Relaxed structures: Fm-3m GeTe(111) on Fd-3m C(111)

2 cells of GeTe(111) on 6 of C(111), with [10-1] along [1-21]; the film is strained by +3.7% and +3.7% in the plane and −3.0% along its normal. The learned potential PET-MAD placed the film on the substrate, for up to three pairs of terminations. DFT then relaxed up to 6 Å on each side of the interface, with the rest of the substrate held and the rest of the film rigid, and the same atoms of each slab alone.

The interface (84 C, 14 Ge, 6 H and 14 Te atoms), relaxed in r2SCAN+rVV10:
118
Lattice="0 4.3586 0 -7.5494 0 0 0 0 51.2" pbc="T T F"
H -6.289 0.726 6.706
H -3.773 0.726 6.706
H -1.257 0.726 6.706
H -7.548 2.905 6.706
H -5.031 2.905 6.706
H -2.515 2.905 6.706
C -6.291 0.726 7.806
C -3.774 0.726 7.806
C -1.258 0.726 7.806
C -5.032 2.905 7.806
C -2.516 2.905 7.806
C 0 2.905 7.806
C -5.032 1.452 8.29
C -2.516 1.452 8.29
C 0.001 1.452 8.29
C -6.29 3.631 8.29
C -3.774 3.631 8.29
C -1.258 3.631 8.29
C -5.033 1.452 9.832
C -2.516 1.452 9.832
C 0 1.452 9.832
C -6.291 3.632 9.832
C -3.775 3.632 9.832
C -1.258 3.632 9.832
C -5.033 0 10.345
C -2.516 0 10.345
C 0 0 10.345
C -6.291 2.179 10.345
C -3.774 2.179 10.345
C -1.258 2.179 10.345
C -5.033 0 11.882
C -2.517 0 11.882
C 0 0 11.882
C -6.291 2.179 11.882
C -3.775 2.179 11.882
C -1.258 2.179 11.882
C -6.291 0.726 12.396
C -3.775 0.726 12.396
C -1.258 0.726 12.396
C -5.033 2.906 12.396
C -2.517 2.906 12.396
C 0 2.906 12.396
C -6.291 0.726 13.937
C -3.775 0.726 13.937
C -1.258 0.726 13.937
C -5.033 2.906 13.937
C -2.517 2.906 13.937
C 0 2.906 13.937
C -5.033 1.453 14.451
C -2.517 1.453 14.451
C 0 1.453 14.451
C -6.291 3.632 14.451
C -3.775 3.632 14.451
C -1.258 3.632 14.451
C -5.033 1.453 15.992
C -2.517 1.453 15.992
C 0 1.453 15.992
C -6.291 3.632 15.992
C -3.775 3.632 15.992
C -1.258 3.632 15.992
C -5.033 0 16.505
C -2.517 0 16.505
C 0 0 16.505
C -6.291 2.179 16.505
C -3.775 2.179 16.505
C -1.258 2.179 16.505
C -0.005 0.005 18.046
C -6.29 2.179 18.036
C -5.035 0.002 18.052
C -3.773 2.178 18.054
C -1.258 2.178 18.058
C -2.517 4.355 18.064
C -7.54 2.912 18.534
C -5.033 2.904 18.541
C -6.303 0.733 18.55
C -3.777 0.724 18.556
C -1.261 0.725 18.579
C -2.513 2.9 18.571
C -6.293 0.751 20.13
C -7.535 2.915 20.067
C -5.017 2.898 20.126
C -3.798 0.711 20.155
C -1.256 0.723 20.189
C -2.518 2.902 20.181
C -6.269 3.648 20.531
C -2.544 1.429 20.603
C -5.041 1.451 20.56
C -0.007 1.498 20.619
C -3.783 3.63 20.56
C -1.222 3.607 20.638
Ge -0.551 2.699 22.411
Te -5.628 4.104 22.697
Te -2.684 1.287 22.887
Ge -4.938 2.085 24.543
Ge -1.011 3.962 24.738
Te -3.56 3.858 26.231
Te -7.347 1.809 26.293
Ge -2.325 1.776 27.938
Ge -6.1 3.955 27.938
Te -4.841 1.776 29.602
Te -1.067 3.955 29.602
Ge -7.358 1.776 31.266
Ge -3.583 3.955 31.266
Te -2.325 1.776 32.93
Te -6.1 3.955 32.93
Ge -4.841 1.776 34.594
Ge -1.067 3.955 34.594
Te -7.358 1.776 36.258
Te -3.583 3.955 36.258
Ge -2.325 1.776 37.921
Ge -6.1 3.955 37.921
Te -4.952 1.777 39.577
Te -1.029 3.957 39.671
Ge -7.268 1.773 41.092
Ge -3.543 3.962 41.608
Te -2.459 1.782 43.102
Te -6.053 3.967 43.114
Ge -4.837 1.787 44.46

The slab of Fd-3m C(111) alone (84 C and 6 H atoms), relaxed in r2SCAN+rVV10:
90
Lattice="0 4.3586 0 -7.5494 0 0 0 0 28" pbc="T T F"
H -6.289 0.726 7.023
H -3.773 0.726 7.023
H -1.257 0.726 7.023
H -7.548 2.905 7.023
H -5.031 2.905 7.023
H -2.515 2.905 7.023
C -6.291 0.726 8.123
C -3.774 0.726 8.123
C -1.258 0.726 8.123
C -5.032 2.905 8.123
C -2.516 2.905 8.123
C 0 2.905 8.123
C -5.032 1.452 8.607
C -2.516 1.452 8.607
C 0.001 1.452 8.607
C -6.29 3.631 8.607
C -3.774 3.631 8.607
C -1.258 3.631 8.607
C -5.033 1.452 10.149
C -2.516 1.452 10.149
C 0 1.452 10.149
C -6.291 3.632 10.149
C -3.775 3.632 10.149
C -1.258 3.632 10.149
C -5.033 0 10.662
C -2.516 0 10.662
C 0 0 10.662
C -6.291 2.179 10.662
C -3.774 2.179 10.662
C -1.258 2.179 10.662
C -5.033 0 12.199
C -2.517 0 12.199
C 0 0 12.199
C -6.291 2.179 12.199
C -3.775 2.179 12.199
C -1.258 2.179 12.199
C -6.291 0.726 12.713
C -3.775 0.726 12.713
C -1.258 0.726 12.713
C -5.033 2.906 12.713
C -2.517 2.906 12.713
C 0 2.906 12.713
C -6.291 0.726 14.254
C -3.775 0.726 14.254
C -1.258 0.726 14.254
C -5.033 2.906 14.254
C -2.517 2.906 14.254
C 0 2.906 14.254
C -5.033 1.453 14.768
C -2.517 1.453 14.768
C 0 1.453 14.768
C -6.291 3.632 14.768
C -3.775 3.632 14.768
C -1.258 3.632 14.768
C -5.033 1.453 16.309
C -2.517 1.453 16.309
C 0 1.453 16.309
C -6.291 3.632 16.309
C -3.775 3.632 16.309
C -1.258 3.632 16.309
C -5.033 0 16.822
C -2.517 0 16.822
C 0 0 16.822
C -6.291 2.179 16.822
C -3.775 2.179 16.822
C -1.258 2.179 16.822
C -2.511 0 18.379
C -6.286 2.17 18.379
C -3.767 2.178 18.379
C -1.256 2.176 18.379
C -7.541 4.351 18.378
C -5.027 4.357 18.378
C -6.286 0.719 18.863
C -3.769 0.725 18.863
C -1.249 0.722 18.861
C -7.544 2.898 18.863
C -5.029 2.903 18.859
C -2.511 2.906 18.862
C -1.252 0.724 20.547
C -5.027 2.911 20.547
C -6.284 0.734 20.556
C -3.766 0.73 20.551
C -7.541 2.907 20.551
C -2.51 2.905 20.555
C -7.547 1.455 20.818
C -5.023 1.458 20.818
C -2.507 1.452 20.82
C -6.285 3.639 20.817
C -3.767 3.636 20.818
C -1.251 3.631 20.819

The strained slab of Fm-3m GeTe(111) alone (14 Ge and 14 Te atoms), relaxed in r2SCAN+rVV10:
28
Lattice="0 4.3586 0 -7.5494 0 0 0 0 38.4" pbc="T T F"
Ge -0.076 1.627 7.836
Te -2.431 1.628 9.131
Te -6.377 3.804 9.148
Ge -1.347 3.807 10.64
Ge -5.196 1.636 11.101
Te -3.836 3.808 12.528
Te -0.002 1.63 12.551
Ge -2.599 1.63 14.202
Ge -6.373 3.81 14.202
Te -5.115 1.63 15.866
Te -1.34 3.81 15.866
Ge -0.082 1.63 17.53
Ge -3.857 3.81 17.53
Te -2.599 1.63 19.194
Te -6.373 3.81 19.194
Ge -5.115 1.63 20.857
Ge -1.34 3.81 20.857
Te -0.082 1.63 22.521
Te -3.857 3.81 22.521
Ge -2.599 1.63 24.185
Ge -6.373 3.81 24.185
Te -5.225 1.632 25.841
Te -1.303 3.811 25.934
Ge -7.542 1.628 27.356
Ge -3.817 3.817 27.872
Te -2.733 1.637 29.366
Te -6.327 3.822 29.378
Ge -5.11 1.641 30.724
